Relaxed structures from a DFT study of Si (Fd-3m); under a constant hydrostatic tension of 2 GPa, in tension along [100]

They can include metastable forms, forms that only their symmetry keeps from distorting, and reference structures, such as a clean host or a free molecule. Many lattices were held, and may come from another functional.

The crystal (Si), relaxed in r2SCAN with its tensile strain held at 1% and its other strains free, under a hydrostatic tension of 2 GPa:
{"group": "I4_1/amd", "origin": 2, "cell": {"a": 3.865, "c": 5.534}, "sites": [["Si", "4b", 0, 0.25, 0.375]]}

The crystal (Si), relaxed in r2SCAN with its tensile strain held at 2.5% and its other strains free, under a hydrostatic tension of 2 GPa:
{"group": "I4_1/amd", "origin": 2, "cell": {"a": 3.851, "c": 5.616}, "sites": [["Si", "4b", 0, 0.25, 0.375]]}

The crystal (Si), relaxed in r2SCAN with its tensile strain held at 5% and its other strains free, under a hydrostatic tension of 2 GPa:
{"group": "I4_1/amd", "origin": 2, "cell": {"a": 3.831, "c": 5.753}, "sites": [["Si", "4b", 0, 0.25, 0.375]]}

The crystal (Si), relaxed in r2SCAN with its tensile strain held at 7.5% and its other strains free, under a hydrostatic tension of 2 GPa:
{"group": "I4_1/amd", "origin": 2, "cell": {"a": 3.814, "c": 5.89}, "sites": [["Si", "4b", 0, 0.25, 0.375]]}

The crystal (Si), relaxed in r2SCAN with its tensile strain held at 10% and its other strains free, under a hydrostatic tension of 2 GPa:
{"group": "I4_1/amd", "origin": 2, "cell": {"a": 3.8, "c": 6.027}, "sites": [["Si", "4b", 0, 0.25, 0.375]]}

The crystal (Si), relaxed in r2SCAN with its tensile strain held at 12.5% and its other strains free, under a hydrostatic tension of 2 GPa:
{"group": "I4_1/amd", "origin": 2, "cell": {"a": 3.789, "c": 6.164}, "sites": [["Si", "4b", 0, 0.25, 0.375]]}

The crystal (Si), relaxed in r2SCAN with its tensile strain held at 15% and its other strains free, under a hydrostatic tension of 2 GPa:
{"group": "I4_1/amd", "origin": 2, "cell": {"a": 3.781, "c": 6.301}, "sites": [["Si", "4b", 0, 0.25, 0.375]]}

The crystal (Si), relaxed in r2SCAN with its tensile strain held at 17.5% and its other strains free, under a hydrostatic tension of 2 GPa:
{"group": "I4_1/amd", "origin": 2, "cell": {"a": 3.775, "c": 6.438}, "sites": [["Si", "4b", 0, 0.25, 0.375]]}

The crystal (Si), relaxed in r2SCAN with its tensile strain held at 20% and its other strains free, under a hydrostatic tension of 2 GPa:
{"group": "I4_1/amd", "origin": 2, "cell": {"a": 3.77, "c": 6.575}, "sites": [["Si", "4b", 0, 0.25, 0.375]]}

The crystal (Si), relaxed in r2SCAN with its tensile strain held at 22.5% and its other strains free, under a hydrostatic tension of 2 GPa:
{"group": "I4_1/amd", "origin": 2, "cell": {"a": 3.765, "c": 6.712}, "sites": [["Si", "4b", 0, 0.25, 0.375]]}

The crystal (Si), relaxed in r2SCAN with its tensile strain held at 25% and its other strains free, under a hydrostatic tension of 2 GPa:
{"group": "I4_1/amd", "origin": 2, "cell": {"a": 3.758, "c": 6.849}, "sites": [["Si", "4b", 0, 0.25, 0.375]]}

The crystal (Si), relaxed in r2SCAN with its tensile strain held at 30% and its other strains free, under a hydrostatic tension of 2 GPa:
{"group": "I4_1/amd", "origin": 2, "cell": {"a": 3.723, "c": 7.123}, "sites": [["Si", "4b", 0, 0.25, 0.375]]}

The crystal (Si), relaxed in r2SCAN with its tensile strain held at 32.5% and its other strains free, under a hydrostatic tension of 2 GPa:
{"group": "I4_1/amd", "origin": 2, "cell": {"a": 3.678, "c": 7.26}, "sites": [["Si", "4b", 0, 0.25, 0.375]]}

The crystal (Si), relaxed in r2SCAN with its tensile strain held at 27.5% and its other strains free, under a hydrostatic tension of 2 GPa:
{"group": "I4_1/amd", "origin": 2, "cell": {"a": 3.744, "c": 6.986}, "sites": [["Si", "4b", 0, 0.25, 0.375]]}

The crystal (Si), relaxed in PBEsol with its tensile strain held at 1% and its other strains free, under a hydrostatic tension of 2 GPa:
{"group": "I4_1/amd", "origin": 2, "cell": {"a": 3.862, "c": 5.531}, "sites": [["Si", "4b", 0, 0.25, 0.375]]}

The crystal (Si), relaxed in PBEsol with its tensile strain held at 2.5% and its other strains free, under a hydrostatic tension of 2 GPa:
{"group": "I4_1/amd", "origin": 2, "cell": {"a": 3.848, "c": 5.614}, "sites": [["Si", "4b", 0, 0.25, 0.375]]}

The crystal (Si), relaxed in PBEsol with its tensile strain held at 5% and its other strains free, under a hydrostatic tension of 2 GPa:
{"group": "I4_1/amd", "origin": 2, "cell": {"a": 3.826, "c": 5.75}, "sites": [["Si", "4b", 0, 0.25, 0.375]]}

The crystal (Si), relaxed in PBEsol with its tensile strain held at 7.5% and its other strains free, under a hydrostatic tension of 2 GPa:
{"group": "I4_1/amd", "origin": 2, "cell": {"a": 3.808, "c": 5.887}, "sites": [["Si", "4b", 0, 0.25, 0.375]]}

The crystal (Si), relaxed in PBEsol with its tensile strain held at 10% and its other strains free, under a hydrostatic tension of 2 GPa:
{"group": "I4_1/amd", "origin": 2, "cell": {"a": 3.791, "c": 6.024}, "sites": [["Si", "4b", 0, 0.25, 0.375]]}

The crystal (Si), relaxed in PBEsol with its tensile strain held at 12.5% and its other strains free, under a hydrostatic tension of 2 GPa:
{"group": "I4_1/amd", "origin": 2, "cell": {"a": 3.777, "c": 6.161}, "sites": [["Si", "4b", 0, 0.25, 0.375]]}

The crystal (Si), relaxed in PBEsol with its tensile strain held at 15% and its other strains free, under a hydrostatic tension of 2 GPa:
{"group": "I4_1/amd", "origin": 2, "cell": {"a": 3.765, "c": 6.298}, "sites": [["Si", "4b", 0, 0.25, 0.375]]}

The crystal (Si), relaxed in PBEsol with its tensile strain held at 17.5% and its other strains free, under a hydrostatic tension of 2 GPa:
{"group": "I4_1/amd", "origin": 2, "cell": {"a": 3.754, "c": 6.435}, "sites": [["Si", "4b", 0, 0.25, 0.375]]}

The crystal (Si), relaxed in PBEsol with its tensile strain held at 20% and its other strains free, under a hydrostatic tension of 2 GPa:
{"group": "I4_1/amd", "origin": 2, "cell": {"a": 3.744, "c": 6.572}, "sites": [["Si", "4b", 0, 0.25, 0.375]]}

The crystal (Si), relaxed in PBEsol with its tensile strain held at 22.5% and its other strains free, under a hydrostatic tension of 2 GPa:
{"group": "I4_1/amd", "origin": 2, "cell": {"a": 3.732, "c": 6.709}, "sites": [["Si", "4b", 0, 0.25, 0.375]]}

The crystal (Si), relaxed in PBEsol with its tensile strain held at 27.5% and its other strains free, under a hydrostatic tension of 2 GPa:
{"group": "I4_1/amd", "origin": 2, "cell": {"a": 3.659, "c": 6.983}, "sites": [["Si", "4b", 0, 0.25, 0.375]]}

The crystal (Si), relaxed in PBEsol with its tensile strain held at 30% and its other strains free, under a hydrostatic tension of 2 GPa:
{"group": "I4_1/amd", "origin": 2, "cell": {"a": 3.585, "c": 7.12}, "sites": [["Si", "4b", 0, 0.25, 0.375]]}

The crystal (Si), relaxed in PBEsol with its tensile strain held at 25% and its other strains free, under a hydrostatic tension of 2 GPa:
{"group": "I4_1/amd", "origin": 2, "cell": {"a": 3.702, "c": 6.846}, "sites": [["Si", "4b", 0, 0.25, 0.375]]}

The crystal (Si), relaxed in RPBE with its tensile strain held at 1% and its other strains free, under a hydrostatic tension of 2 GPa:
{"group": "I4_1/amd", "origin": 2, "cell": {"a": 3.911, "c": 5.599}, "sites": [["Si", "4b", 0, 0.25, 0.375]]}

The crystal (Si), relaxed in RPBE with its tensile strain held at 2.5% and its other strains free, under a hydrostatic tension of 2 GPa:
{"group": "I4_1/amd", "origin": 2, "cell": {"a": 3.898, "c": 5.682}, "sites": [["Si", "4b", 0, 0.25, 0.375]]}

The crystal (Si), relaxed in RPBE with its tensile strain held at 5% and its other strains free, under a hydrostatic tension of 2 GPa:
{"group": "I4_1/amd", "origin": 2, "cell": {"a": 3.879, "c": 5.82}, "sites": [["Si", "4b", 0, 0.25, 0.375]]}

The crystal (Si), relaxed in RPBE with its tensile strain held at 7.5% and its other strains free, under a hydrostatic tension of 2 GPa:
{"group": "I4_1/amd", "origin": 2, "cell": {"a": 3.862, "c": 5.959}, "sites": [["Si", "4b", 0, 0.25, 0.375]]}

The crystal (Si), relaxed in RPBE with its tensile strain held at 10% and its other strains free, under a hydrostatic tension of 2 GPa:
{"group": "I4_1/amd", "origin": 2, "cell": {"a": 3.849, "c": 6.098}, "sites": [["Si", "4b", 0, 0.25, 0.375]]}

The crystal (Si), relaxed in RPBE with its tensile strain held at 12.5% and its other strains free, under a hydrostatic tension of 2 GPa:
{"group": "I4_1/amd", "origin": 2, "cell": {"a": 3.84, "c": 6.236}, "sites": [["Si", "4b", 0, 0.25, 0.375]]}

The crystal (Si), relaxed in RPBE with its tensile strain held at 15% and its other strains free, under a hydrostatic tension of 2 GPa:
{"group": "I4_1/amd", "origin": 2, "cell": {"a": 3.832, "c": 6.375}, "sites": [["Si", "4b", 0, 0.25, 0.375]]}

The crystal (Si), relaxed in RPBE with its tensile strain held at 17.5% and its other strains free, under a hydrostatic tension of 2 GPa:
{"group": "I4_1/amd", "origin": 2, "cell": {"a": 3.828, "c": 6.513}, "sites": [["Si", "4b", 0, 0.25, 0.375]]}

The crystal (Si), relaxed in RPBE with its tensile strain held at 20% and its other strains free, under a hydrostatic tension of 2 GPa:
{"group": "I4_1/amd", "origin": 2, "cell": {"a": 3.823, "c": 6.652}, "sites": [["Si", "4b", 0, 0.25, 0.375]]}

The crystal (Si), relaxed in RPBE with its tensile strain held at 22.5% and its other strains free, under a hydrostatic tension of 2 GPa:
{"group": "I4_1/amd", "origin": 2, "cell": {"a": 3.818, "c": 6.791}, "sites": [["Si", "4b", 0, 0.25, 0.375]]}

The crystal (Si), relaxed in RPBE with its tensile strain held at 25% and its other strains free, under a hydrostatic tension of 2 GPa:
{"group": "I4_1/amd", "origin": 2, "cell": {"a": 3.81, "c": 6.929}, "sites": [["Si", "4b", 0, 0.25, 0.375]]}

The crystal (Si), relaxed in RPBE with its tensile strain held at 30% and its other strains free, under a hydrostatic tension of 2 GPa:
{"group": "I4_1/amd", "origin": 2, "cell": {"a": 3.777, "c": 7.206}, "sites": [["Si", "4b", 0, 0.25, 0.375]]}

The crystal (Si), relaxed in RPBE with its tensile strain held at 32.5% and its other strains free, under a hydrostatic tension of 2 GPa:
{"group": "I4_1/amd", "origin": 2, "cell": {"a": 3.705, "c": 7.345}, "sites": [["Si", "4b", 0, 0.25, 0.375]]}

The crystal (Si), relaxed in RPBE with its tensile strain held at 27.5% and its other strains free, under a hydrostatic tension of 2 GPa:
{"group": "I4_1/amd", "origin": 2, "cell": {"a": 3.797, "c": 7.068}, "sites": [["Si", "4b", 0, 0.25, 0.375]]}
